Relaxed structures from a DFT study of an O vacancy near the interface of Al2O3 on cation-terminated In0.5Ga0.5As(001)

They can include metastable forms and reference structures, such as a clean host or a free molecule. Learned potentials proposed many of the starting structures, and made any amorphous part.

A periodic cell (Al58As48Ga28H2In28O97, charge +1, net moment 1 μB), relaxed in HSE06:
261
Lattice="11.849 0 0 0 11.7451 0 0.4268 0.5867 31.418" pbc="T T T"
In 6.502 5.68 0.006
In 0.533 0.069 0.106
Ga 9.078 3.129 0.076
O 7.909 10.575 0.109
Ga 2.704 3.314 0.258
In 11.397 6.638 0.292
In 6.17 0.025 0.479
Ga 2.966 9.13 0.827
Ga 8.981 9.269 0.874
As 4.419 4.744 1.516
As 10.27 4.698 1.644
As 7.666 1.799 1.654
As 1.717 1.668 1.837
As 1.565 7.461 1.811
As 7.541 7.463 1.761
As 10.585 10.761 1.887
As 4.454 10.599 2.007
In 0.071 3.218 3.12
In 5.957 3.265 3.078
Ga 9.056 0.366 3.226
Ga 3.121 6.077 3.189
Ga 8.91 6.062 3.245
In 6.025 8.956 3.313
In 0.127 9.105 3.327
Ga 3.042 0.334 3.401
As 1.71 4.629 4.63
As 7.668 10.54 4.625
As 4.5 1.793 4.713
As 10.345 1.836 4.713
As 7.545 4.623 4.694
As 4.359 7.578 4.737
As 10.332 7.564 4.669
As 1.715 10.544 4.799
In 6.071 0.244 6.137
In 0.124 6.121 6.121
Ga 8.992 9.069 6.132
In 11.919 0.308 6.168
Ga 3.068 3.211 6.156
Ga 8.952 3.223 6.188
In 6.004 6.128 6.176
Ga 3.058 9.074 6.237
As 7.618 1.726 7.646
As 1.696 1.754 7.628
As 4.414 4.666 7.643
As 10.357 4.682 7.616
As 1.674 7.594 7.646
As 7.608 7.625 7.613
As 10.34 10.543 7.611
As 4.457 10.555 7.636
Ga 3.064 0.275 9.085
Ga 8.989 0.256 9.1
In 6.018 3.203 9.106
In 11.938 3.208 9.104
Ga 3.053 6.133 9.097
Ga 8.993 6.158 9.07
In 6.021 9.075 9.116
In 11.919 9.077 9.094
As 7.627 4.699 10.545
As 1.668 10.557 10.539
As 4.42 1.74 10.566
As 10.36 1.719 10.574
As 1.669 4.702 10.565
As 4.433 7.575 10.568
As 10.351 7.591 10.574
As 7.623 10.539 10.574
In 6.057 0.304 12.025
Ga 3.039 3.229 11.993
Ga 8.998 3.232 12.002
Ga 3.014 9.046 11.962
Ga 8.97 9.044 12.026
In 11.949 0.258 12.068
In 6.055 6.144 12.067
In 11.949 6.152 12.082
As 4.404 10.513 13.354
As 1.661 1.821 13.485
As 7.632 1.816 13.487
As 10.369 4.65 13.537
As 4.426 4.657 13.482
As 1.675 7.652 13.549
As 10.325 10.493 13.493
As 7.655 7.591 13.572
Ga 3.084 0.277 14.75
Ga 8.995 0.295 14.883
Ga 3.065 6.123 14.927
In 5.988 9.139 14.881
In 5.977 3.2 15
In 11.939 3.232 15.09
Ga 9.026 6.072 15.053
In 11.819 9.007 15.053
As 1.617 10.707 16.211
As 4.511 1.485 16.336
As 7.458 10.759 16.298
As 4.514 7.565 16.376
As 10.364 1.611 16.481
As 7.645 4.555 16.519
As 1.776 4.714 16.486
As 10.394 7.448 16.663
Ga 2.914 9.055 17.405
Ga 8.756 9.104 17.485
Ga 3.086 2.924 17.638
In 6.424 6.447 17.797
In 0.426 0.527 17.97
Ga 8.866 2.841 17.998
O 1.542 8.006 18.157
In 6.1 0.398 18.257
In 0.492 6.202 18.279
O 7.402 8.148 18.412
O 1.636 2.134 18.591
O 7.827 1.529 18.933
O 4.356 3.341 18.964
H 9.633 3.708 19.039
O 2.854 10.021 19.091
O 8.76 10.176 19.094
O 3.392 6.029 19.525
O 4.389 0.709 19.623
Al 1.388 9.003 19.577
O 5.758 10.253 19.686
O 0.737 4.636 19.753
Al 4.598 4.848 19.801
O 6.091 5.831 19.797
Al 7.245 9.3 19.756
O 11.549 9.359 19.847
O 11.658 11.781 19.892
Al 1.187 2.978 20.07
Al 10.211 10.638 20.089
Al 4.077 10.793 20.144
O 11.783 6.96 20.457
Al 4.411 2.265 20.579
Al 8.033 1.518 20.742
O 11.507 2.513 20.841
O 6.306 2.252 20.948
Al 3.105 6.818 21.001
O 2.275 8.328 20.95
O 9.601 0.512 21.085
O 2.64 2.95 21.086
Al 0.472 5.524 21.232
O 7.194 8.218 21.222
Al 11.032 8.343 21.319
O 9.602 9.507 21.343
O 4.78 4.058 21.404
Al 6.203 6.713 21.353
O 8.597 3.122 21.538
Al 11.478 0.829 21.552
O 3.209 10.636 21.804
O 7.39 11.977 21.935
Al 10.334 3.293 21.958
Al 6.754 3.727 21.969
O 2.133 5.662 21.991
O 4.562 6.937 21.983
O 4.345 1.22 22.189
O 10.977 4.927 22.227
O 1.279 0.946 22.367
Al 3.12 4.109 22.425
O 6.948 5.502 22.417
O 9.936 7.429 22.519
Al 8.507 8.581 22.459
O 0.348 9.043 22.523
Al 2.164 9.264 22.457
Al 6.024 1.118 22.61
Al 9.036 11.561 22.771
Al 2.903 12.137 22.795
O 10.915 11.461 22.96
O 11.055 2.397 23.303
O 6.537 2.701 23.413
Al 10.312 6.027 23.499
O 1.698 3.728 23.611
O 2.912 8.128 23.62
O 8.631 10.019 23.605
O 4.213 4.797 23.723
Al 1.049 2.068 23.773
Al 3.885 6.611 23.815
Al 11.795 10.226 23.785
O 8.913 1.194 23.949
O 7.785 7.799 23.969
Al 7.262 6.115 24.111
O 1.753 10.326 24.077
O 8.96 5.228 24.272
O 2.822 1.242 24.368
O 11.826 6.312 24.429
O 6.26 12.149 24.408
Al 7.4 1.751 24.604
O 5.393 7.026 24.637
Al 1.273 5.088 24.705
Al 10.35 1.751 24.929
Al 8.88 8.913 24.989
Al 2.414 8.999 25.066
O 12.121 1.468 25.237
Al 5.091 4.504 25.22
O 2.669 5.997 25.244
O 10.87 9.558 25.174
O 6.807 4.838 25.257
O 9.711 7.445 25.592
Al 8.554 4.176 25.718
Al 11.539 7.622 25.733
O 10.277 3.408 25.834
Al 3.697 1.431 25.893
Al 5.42 8.246 25.91
Al 6.126 11.262 25.939
O 7.876 2.544 26.042
O 4.665 2.959 25.982
O 1.259 8.345 26.199
O 3.741 8.815 26.186
O 9.767 0.544 26.296
O 1.117 4.299 26.297
O 8.57 9.7 26.556
O 4.616 11.826 26.584
Al 10.309 10.584 26.72
Al 0.769 1.055 26.835
O 4.578 5.34 26.824
Al 2.674 5.124 26.997
O 6.616 7.512 27.009
O 12.116 11.171 27.02
O 2.419 1.48 27.142
Al 11.502 3.689 27.108
O 11.257 6.456 27.104
Al 9.502 6.584 27.112
O 8.713 5.057 27.279
O 7 12.091 27.252
Al 8.495 1.349 27.403
Al 2.646 8.11 27.577
Al 4.876 3.673 27.747
O 11.582 2.068 27.869
Al 7.664 8.839 27.941
O 1.988 6.472 27.978
Al 5.641 6.349 28.061
O 3.139 3.83 28.194
O 10.829 9.485 28.176
O 4.23 7.569 28.318
O 6.061 9.71 28.276
O 8.918 7.499 28.414
Al 5.444 12.149 28.394
O 4.943 2.121 28.511
O 6.25 4.657 28.474
Al 12.212 6.182 28.53
O 8.672 2.697 28.564
O 2.009 9.532 28.647
Al 0.414 10.396 28.577
Al 7.977 4.254 28.748
O 11.837 4.475 28.72
Al 3.108 1.969 28.775
O 9.311 12.099 28.841
O 3.745 11.918 29.152
Al 10.705 1.347 29.265
Al 5.244 8.588 29.347
Al 10.002 8.511 29.436
O 8.44 9.548 29.406
O 6.242 7.154 29.679
O 11.494 7.229 29.676
Al 3.063 10.48 29.744
O 11.856 11.728 29.707
Al 8.124 11.194 29.775
O 6.538 11.993 29.847
O 1.741 2.114 29.923
Al 0.672 3.515 30.071
O 8.313 4.789 30.447
O 4.231 9.375 30.519
O 10.912 2.659 30.56
H 4.145 3.236 30.683
O 1.53 4.642 31.083
O 10.417 8.809 31.156
O 2.187 10.745 31.233

A periodic cell (Al58As48Ga28H2In28O97), relaxed in HSE06:
261
Lattice="11.849 0 0 0 11.7451 0 0.4268 0.5867 31.418" pbc="T T T"
In 0.477 0.081 0.039
Ga 9.09 3.118 0.09
O 7.847 10.536 0.072
Ga 2.666 3.29 0.235
In 11.421 6.605 0.291
In 6.153 0.04 0.418
Ga 2.929 9.156 0.829
Ga 8.955 9.25 0.819
As 4.399 4.724 1.509
As 7.65 1.786 1.651
As 10.264 4.694 1.658
As 7.525 7.441 1.737
As 1.677 1.647 1.815
As 1.554 7.471 1.825
As 10.544 10.755 1.856
As 4.447 10.621 1.986
In 0.061 3.207 3.118
In 5.94 3.256 3.07
Ga 9.034 0.352 3.214
Ga 3.118 6.078 3.178
Ga 8.893 6.065 3.238
In 6.012 8.956 3.273
In 0.087 9.116 3.309
Ga 3.023 0.337 3.379
As 1.698 4.632 4.626
As 7.644 10.532 4.62
As 4.477 1.793 4.709
As 10.326 1.828 4.708
As 7.529 4.62 4.69
As 4.353 7.587 4.726
As 10.312 7.567 4.669
As 1.694 10.545 4.784
In 6.051 0.244 6.127
In 0.11 6.124 6.112
Ga 8.973 9.071 6.129
In 11.906 0.309 6.161
Ga 3.053 3.216 6.153
Ga 8.937 3.222 6.181
In 5.991 6.133 6.167
Ga 3.041 9.077 6.222
As 7.599 1.727 7.643
As 1.68 1.758 7.628
As 4.401 4.674 7.641
As 10.342 4.686 7.613
As 1.66 7.599 7.642
As 7.593 7.627 7.616
As 10.325 10.547 7.611
As 4.437 10.558 7.634
Ga 3.05 0.282 9.084
Ga 8.975 0.262 9.099
In 6.006 3.21 9.104
In 11.924 3.215 9.104
Ga 3.041 6.141 9.096
Ga 8.981 6.163 9.07
In 6.006 9.083 9.115
In 11.907 9.083 9.092
As 7.615 4.705 10.549
As 1.655 10.565 10.543
As 4.407 1.748 10.569
As 10.346 1.727 10.577
As 1.655 4.711 10.568
As 4.419 7.584 10.572
As 10.34 7.599 10.577
As 7.608 10.547 10.577
In 6.045 0.316 12.032
Ga 3.028 3.24 11.999
Ga 8.987 3.242 12.01
Ga 3.003 9.057 11.97
Ga 8.96 9.054 12.031
In 11.937 0.269 12.074
In 6.045 6.155 12.072
In 11.938 6.162 12.09
As 4.392 10.526 13.364
As 1.649 1.834 13.492
As 7.621 1.828 13.495
As 4.415 4.67 13.489
As 10.358 4.661 13.547
As 10.316 10.504 13.5
As 7.645 7.603 13.578
As 1.663 7.665 13.557
Ga 3.073 0.294 14.764
Ga 8.987 0.309 14.895
Ga 3.056 6.139 14.939
In 5.982 9.156 14.892
In 5.968 3.215 15.012
In 11.931 3.246 15.106
Ga 9.018 6.089 15.068
In 11.811 9.023 15.068
As 1.604 10.728 16.228
As 4.507 1.497 16.347
As 7.453 10.776 16.311
As 4.507 7.583 16.385
As 10.36 1.621 16.495
As 7.636 4.572 16.53
As 1.768 4.732 16.498
As 10.39 7.462 16.678
Ga 2.909 9.076 17.419
Ga 8.758 9.126 17.504
Ga 3.081 2.938 17.651
In 6.419 6.469 17.813
In 0.414 0.537 18.009
Ga 8.859 2.85 18.014
O 1.537 8.031 18.167
In 6.1 0.409 18.284
In 0.502 6.221 18.312
O 7.4 8.171 18.421
O 1.626 2.152 18.594
O 7.832 1.535 18.947
O 4.354 3.361 18.964
H 9.628 3.733 19.038
O 2.855 10.039 19.1
O 8.763 10.197 19.108
O 3.38 6.046 19.532
O 4.386 0.726 19.621
Al 1.388 9.021 19.598
O 5.761 10.273 19.689
O 0.727 4.65 19.763
Al 4.588 4.866 19.812
O 6.081 5.851 19.8
Al 7.251 9.318 19.777
O 11.547 9.378 19.855
O 11.651 11.805 19.928
Al 1.178 2.99 20.08
Al 10.211 10.662 20.12
Al 4.078 10.811 20.159
O 11.785 6.973 20.459
Al 4.413 2.282 20.593
Al 8.024 1.526 20.766
O 11.494 2.533 20.832
O 6.305 2.272 20.95
Al 3.101 6.829 21.02
O 2.278 8.342 20.961
O 9.595 0.524 21.119
O 2.631 2.962 21.088
Al 0.461 5.534 21.25
O 7.198 8.23 21.229
Al 11.033 8.357 21.33
O 4.765 4.068 21.406
Al 6.204 6.724 21.366
O 9.6 9.52 21.356
O 8.594 3.133 21.541
Al 11.456 0.868 21.616
O 3.215 10.643 21.809
O 7.374 11.976 21.932
Al 10.327 3.308 21.961
Al 6.76 3.732 21.991
O 2.122 5.67 21.993
O 4.563 6.946 21.984
O 4.338 1.232 22.178
O 10.971 4.935 22.247
O 1.281 0.947 22.373
Al 3.111 4.123 22.433
O 6.939 5.506 22.421
O 9.94 7.431 22.507
Al 8.516 8.586 22.477
O 0.354 9.057 22.526
Al 2.172 9.269 22.481
Al 6.011 1.115 22.639
Al 9.015 11.565 22.803
Al 2.907 12.14 22.8
O 10.901 11.459 23.004
O 11.047 2.338 23.259
O 6.538 2.709 23.427
Al 10.294 6.049 23.523
O 1.68 3.738 23.609
O 2.923 8.125 23.628
O 8.635 10.017 23.631
O 4.214 4.804 23.722
Al 1.073 2.064 23.789
Al 11.805 10.222 23.81
Al 3.909 6.624 23.852
O 8.863 1.199 23.971
O 7.788 7.792 23.956
Al 7.209 6.131 24.13
O 1.771 10.32 24.088
O 8.941 5.225 24.262
O 2.817 1.261 24.363
O 11.823 6.333 24.427
O 6.18 12.169 24.377
O 5.44 7.015 24.633
Al 7.337 1.729 24.658
Al 1.264 5.107 24.706
Al 10.341 1.716 24.911
Al 8.809 8.908 25.028
Al 2.44 8.988 25.094
O 12.118 1.471 25.236
Al 5.088 4.508 25.222
O 2.676 5.987 25.244
O 10.906 9.529 25.195
O 6.806 4.821 25.265
O 9.691 7.433 25.571
Al 8.549 4.158 25.69
Al 11.529 7.67 25.729
O 10.272 3.387 25.78
Al 5.544 8.442 25.784
Al 6.046 11.076 25.831
Al 3.705 1.423 25.891
O 4.658 2.962 25.97
O 7.856 2.537 26.081
O 1.266 8.342 26.206
O 3.754 8.737 26.206
O 9.778 0.515 26.271
O 1.106 4.303 26.287
O 8.646 9.662 26.627
O 4.599 11.815 26.57
Al 0.757 1.058 26.841
O 4.58 5.337 26.829
Al 10.319 10.554 26.751
Al 2.679 5.119 26.993
O 6.61 7.551 27.01
O 12.115 11.173 27.033
O 2.411 1.484 27.132
Al 11.48 3.685 27.073
O 11.259 6.478 27.088
Al 9.504 6.567 27.094
O 6.97 12.029 27.156
O 8.763 5.008 27.265
Al 8.465 1.264 27.359
Al 2.682 8.099 27.586
Al 4.888 3.673 27.736
O 11.564 2.08 27.857
Al 5.646 6.37 28.02
O 1.996 6.461 27.974
Al 7.674 8.801 27.98
O 3.146 3.825 28.191
O 10.876 9.449 28.199
Al 5.447 12.133 28.311
O 6.298 4.633 28.429
O 8.937 7.445 28.428
O 4.225 7.555 28.401
O 4.948 2.113 28.48
Al 12.215 6.177 28.503
O 6.143 9.713 28.479
O 8.812 2.627 28.56
Al 0.416 10.417 28.599
Al 8.023 4.189 28.716
O 11.819 4.473 28.691
O 2.014 9.539 28.656
Al 3.118 1.959 28.757
O 9.259 12.008 28.779
O 3.755 11.915 29.143
Al 10.548 1.417 29.2
Al 10.038 8.465 29.439
Al 5.254 8.553 29.418
O 8.5 9.48 29.451
O 6.259 7.106 29.691
O 11.506 7.185 29.687
Al 3.078 10.476 29.738
Al 8.056 11.116 29.722
O 11.775 11.776 29.684
O 6.548 12.059 29.793
O 1.75 2.119 29.913
Al 0.654 3.503 30.028
O 8.317 4.721 30.431
O 10.892 2.665 30.556
O 4.214 9.366 30.563
H 4.145 3.238 30.683
O 1.498 4.627 31.066
O 10.449 8.773 31.173
O 2.166 10.766 31.212
In 6.935 6.205 31.404

A periodic cell (Al58As48Ga28H2In28O97), relaxed in HSE06:
261
Lattice="11.849 0 0 0 11.7451 0 0.4268 0.5867 31.418" pbc="T T T"
In 0.426 0.069 0.026
In 6.509 5.565 0.016
Ga 9.081 3.089 0.112
Ga 2.625 3.277 0.242
In 11.476 6.532 0.314
In 6.148 0.04 0.378
Ga 8.895 9.193 0.697
Ga 2.931 9.185 0.832
As 4.375 4.695 1.511
As 7.635 1.759 1.653
As 10.257 4.665 1.673
As 7.518 7.403 1.731
As 1.645 1.623 1.807
As 1.575 7.476 1.823
As 10.462 10.719 1.787
As 4.449 10.642 1.986
In 0.049 3.182 3.13
In 5.92 3.228 3.071
Ga 9.019 0.324 3.206
Ga 8.884 6.045 3.24
Ga 3.119 6.074 3.181
In 6.006 8.946 3.244
In 11.891 9.114 3.256
Ga 3.002 0.326 3.375
As 1.69 4.622 4.621
As 7.63 10.513 4.615
As 4.455 1.777 4.713
As 10.31 1.798 4.706
As 7.515 4.598 4.684
As 4.356 7.582 4.718
As 10.304 7.558 4.657
As 1.659 10.524 4.757
In 6.038 0.227 6.12
In 0.101 6.116 6.102
Ga 8.964 9.057 6.122
In 11.897 0.29 6.159
Ga 3.042 3.21 6.152
Ga 8.924 3.201 6.174
In 5.986 6.121 6.16
Ga 3.02 9.065 6.199
As 1.669 1.746 7.623
As 7.586 1.71 7.639
As 4.394 4.667 7.638
As 10.332 4.673 7.602
As 1.651 7.588 7.634
As 7.586 7.615 7.611
As 4.418 10.543 7.621
As 10.314 10.532 7.61
Ga 3.042 0.272 9.078
Ga 8.966 0.25 9.095
In 5.999 3.201 9.099
In 11.915 3.207 9.096
Ga 3.034 6.134 9.091
Ga 8.976 6.151 9.064
In 5.994 9.073 9.102
In 11.901 9.072 9.088
As 7.609 4.696 10.546
As 1.649 10.556 10.54
As 4.401 1.739 10.564
As 10.338 1.718 10.572
As 1.648 4.702 10.562
As 4.413 7.577 10.569
As 10.334 7.588 10.573
As 7.598 10.535 10.571
In 6.041 0.309 12.027
Ga 3.023 3.233 11.993
Ga 8.984 3.235 12.006
Ga 8.954 9.046 12.025
Ga 3 9.052 11.967
In 11.933 0.263 12.069
In 6.041 6.149 12.067
In 11.936 6.155 12.086
As 4.39 10.521 13.363
As 1.647 1.828 13.489
As 7.619 1.821 13.493
As 4.411 4.664 13.484
As 10.356 4.655 13.545
As 10.311 10.498 13.495
As 7.642 7.597 13.575
As 1.661 7.659 13.554
Ga 3.073 0.291 14.763
Ga 8.989 0.305 14.893
Ga 3.057 6.135 14.936
In 5.984 9.154 14.89
In 5.967 3.212 15.007
In 11.934 3.243 15.103
Ga 9.018 6.084 15.064
In 11.811 9.022 15.064
As 1.603 10.726 16.228
As 4.509 1.494 16.346
As 7.456 10.771 16.312
As 4.509 7.581 16.384
As 10.363 1.618 16.493
As 7.634 4.57 16.528
As 1.769 4.73 16.498
As 10.39 7.461 16.676
Ga 2.911 9.076 17.417
Ga 8.763 9.127 17.509
Ga 3.089 2.941 17.649
In 6.425 6.474 17.811
In 0.42 0.541 18.01
Ga 8.865 2.852 18.009
O 1.542 8.029 18.171
In 6.108 0.411 18.28
In 0.498 6.224 18.307
O 7.406 8.173 18.43
O 1.636 2.156 18.596
O 7.841 1.536 18.947
O 4.365 3.365 18.962
H 9.634 3.737 19.032
O 2.861 10.042 19.098
O 8.772 10.197 19.114
O 3.405 6.055 19.53
O 4.396 0.73 19.619
Al 1.394 9.022 19.599
O 5.767 10.273 19.694
O 0.742 4.66 19.765
Al 4.606 4.869 19.809
O 6.102 5.851 19.803
Al 7.259 9.322 19.784
O 11.555 9.383 19.86
O 11.659 11.811 19.93
Al 1.189 2.998 20.081
Al 10.222 10.667 20.124
Al 4.085 10.815 20.155
O 11.795 6.981 20.465
Al 4.422 2.287 20.59
Al 8.038 1.528 20.765
O 11.503 2.542 20.829
O 6.316 2.272 20.95
Al 3.12 6.838 21.015
O 2.292 8.348 20.962
O 9.607 0.529 21.122
O 2.645 2.973 21.086
O 7.213 8.236 21.24
Al 0.478 5.544 21.252
Al 11.044 8.364 21.337
O 4.784 4.073 21.404
Al 6.223 6.728 21.365
O 9.612 9.532 21.369
O 8.605 3.139 21.538
Al 11.464 0.878 21.618
O 3.226 10.653 21.808
O 7.386 11.977 21.931
Al 10.339 3.317 21.96
Al 6.772 3.737 21.987
O 2.142 5.681 21.99
O 4.583 6.961 21.984
O 4.347 1.241 22.176
O 10.987 4.942 22.251
O 1.29 0.955 22.37
Al 3.128 4.133 22.432
O 6.959 5.512 22.423
O 9.953 7.441 22.519
Al 8.528 8.594 22.49
O 0.37 9.066 22.528
Al 2.186 9.28 22.478
Al 6.022 1.124 22.628
Al 9.028 11.562 22.804
Al 2.915 12.152 22.797
O 10.913 11.464 23.011
O 11.057 2.339 23.254
O 6.554 2.715 23.422
Al 10.317 6.056 23.532
O 1.694 3.747 23.605
O 2.946 8.141 23.628
O 8.65 10.02 23.647
O 4.236 4.827 23.712
Al 1.08 2.073 23.786
Al 3.934 6.644 23.838
Al 11.821 10.229 23.812
O 8.873 1.2 23.967
O 7.815 7.796 23.98
Al 7.251 6.128 24.13
O 1.789 10.334 24.086
O 8.962 5.22 24.261
O 2.819 1.289 24.355
O 11.853 6.344 24.42
O 6.184 12.177 24.367
Al 7.348 1.731 24.65
Al 1.282 5.112 24.702
O 5.459 7.018 24.652
Al 10.35 1.706 24.909
Al 8.876 8.903 25.037
Al 2.467 9.006 25.092
O 12.127 1.475 25.236
Al 5.098 4.57 25.229
O 2.699 5.987 25.241
O 10.918 9.519 25.19
O 6.827 4.832 25.273
O 9.733 7.408 25.579
Al 8.563 4.143 25.688
Al 11.569 7.675 25.738
O 10.284 3.379 25.768
Al 5.576 8.454 25.791
Al 6.019 11.107 25.823
Al 3.685 1.485 25.887
O 4.637 3.028 25.974
O 7.859 2.526 26.084
O 1.301 8.358 26.205
O 3.786 8.758 26.201
O 9.781 0.498 26.269
O 1.115 4.316 26.287
O 8.693 9.63 26.649
O 4.582 11.875 26.561
Al 10.341 10.545 26.775
Al 0.747 1.072 26.851
O 4.602 5.401 26.852
Al 2.694 5.153 26.977
O 12.128 11.179 27.029
O 2.395 1.54 27.13
Al 11.488 3.678 27.069
Al 9.574 6.519 27.091
O 11.325 6.466 27.083
O 6.643 7.602 27.054
O 6.937 12.031 27.15
O 8.8 4.977 27.266
Al 8.455 1.228 27.359
Al 2.728 8.143 27.6
Al 4.884 3.741 27.739
O 11.533 2.073 27.86
O 2.058 6.496 27.98
Al 7.821 8.726 28.027
Al 5.677 6.41 28.052
O 3.14 3.88 28.193
O 10.966 9.388 28.168
Al 5.421 12.253 28.295
O 6.326 4.656 28.425
O 9.026 7.369 28.449
O 4.297 7.668 28.416
O 4.923 2.192 28.483
Al 0.433 6.16 28.5
O 8.834 2.597 28.56
Al 0.445 10.423 28.594
Al 8.043 4.171 28.719
O 11.828 4.469 28.683
O 2.056 9.574 28.652
O 6.422 9.742 28.723
Al 3.094 2.021 28.757
O 9.174 11.948 28.766
O 3.75 11.965 29.122
Al 10.459 1.397 29.183
Al 10.166 8.407 29.449
Al 5.345 8.59 29.489
O 8.697 9.43 29.463
Al 7.861 10.954 29.605
O 6.277 7.091 29.73
O 11.597 7.16 29.7
Al 3.106 10.519 29.74
O 11.739 11.767 29.666
O 6.508 12.15 29.755
O 1.726 2.129 29.908
Al 0.61 3.491 30.035
O 8.316 4.686 30.44
O 10.86 2.644 30.554
O 4.259 9.43 30.569
H 4.098 3.243 30.673
O 1.455 4.627 31.071
O 10.517 8.707 31.203
O 2.171 10.789 31.202
O 8.076 10.954 31.409
